Relaxed structures: Ni3Al with Co on 2 of 15 Ni sites and Bi on 2 of 5 Al sites

The cell and atoms relaxed within their starting symmetry. The learned potential PET-MAD chose the sites of any additives.

The crystal (Al3Bi2Co2Ni13), relaxed in r2SCAN:
20
Lattice="5.1457 -0.0302 -0.02 -0.0369 6.2953 -0.0115 -2.5896 -2.0969 7.4608" pbc="T T T"
Ni 2.544 0.002 0.035
Al 5.076 6.244 0.018
Ni 1.234 4.177 0.815
Ni 3.87 4.158 0.808
Ni -0.024 2.096 1.489
Al 2.554 2.078 1.476
Ni 1.238 0.002 2.141
Ni 3.874 -0.02 2.144
Al -0.002 4.211 2.914
Ni 2.564 4.164 2.902
Ni 1.258 2.19 3.597
Ni 3.861 2.177 3.597
Co -0.052 -0.115 4.382
Bi 2.523 0.054 4.432
Co -1.313 4.211 5.195
Ni 1.264 4.172 5.192
Bi -0.014 2.019 5.983
Ni 2.56 2.156 6.048
Ni -1.348 -0.105 6.831
Ni 1.259 -0.121 6.814
